Relaxed structures: P6/mmm SrPd5(10-10) on Im-3m W(110)

3 cells of SrPd5(10-10) on 10 of W(110), with [0001] along [1-10]; the film is strained by +1.8% and −2.3% in the plane and +0.4% along its normal. The learned potential PET-MAD placed the film on the substrate, for up to three pairs of terminations. DFT then relaxed up to 6 Å on each side of the interface, with the rest of the substrate held and the rest of the film rigid, and the same atoms of each slab alone.

The strained slab of P6/mmm SrPd5(10-10) alone (45 Pd and 9 Sr atoms), relaxed in r2SCAN+rVV10:
54
Lattice="-3.6475 2.5792 0 -9.1188 -12.8959 0 0 0 25.6" pbc="T T F"
Pd -8.527 -10.082 6.737
Pd -5.488 -5.783 6.736
Pd -2.448 -1.484 6.736
Pd -11.103 -9.855 7.284
Pd -9.6 -7.73 7.287
Pd -8.064 -5.557 7.284
Pd -6.561 -3.431 7.286
Pd -5.024 -1.258 7.284
Pd -3.521 0.868 7.286
Pd -10.047 -12.231 7.895
Pd -7.008 -7.932 7.896
Pd -3.968 -3.634 7.894
Pd -11.871 -10.939 9.591
Sr -8.53 -10.078 9.621
Pd -8.831 -6.641 9.591
Sr -5.49 -5.779 9.621
Pd -5.792 -2.342 9.591
Sr -2.449 -1.482 9.621
Pd -10.047 -12.229 11.16
Pd -7.007 -7.93 11.16
Pd -3.968 -3.631 11.16
Pd -11.111 -9.863 11.921
Pd -9.591 -7.714 11.922
Pd -8.072 -5.565 11.921
Pd -6.551 -3.416 11.922
Pd -5.032 -1.266 11.921
Pd -3.511 0.883 11.922
Pd -8.528 -10.078 12.701
Pd -5.488 -5.779 12.701
Pd -2.449 -1.481 12.701
Sr -10.05 -12.223 14.237
Pd -10.352 -8.789 14.248
Sr -7.011 -7.925 14.237
Pd -7.313 -4.49 14.248
Sr -3.971 -3.626 14.237
Pd -4.273 -0.191 14.248
Pd -8.526 -10.079 15.777
Pd -5.486 -5.78 15.777
Pd -2.447 -1.482 15.777
Pd -11.112 -9.866 16.576
Pd -9.592 -7.718 16.582
Pd -8.072 -5.567 16.576
Pd -6.552 -3.419 16.582
Pd -5.033 -1.268 16.576
Pd -3.512 0.879 16.582
Pd -10.047 -12.228 17.346
Pd -7.007 -7.929 17.346
Pd -3.968 -3.631 17.346
Sr -8.527 -10.076 18.799
Sr -5.487 -5.777 18.799
Sr -2.448 -1.479 18.799
Pd -11.87 -10.935 18.902
Pd -8.83 -6.636 18.902
Pd -5.79 -2.338 18.902
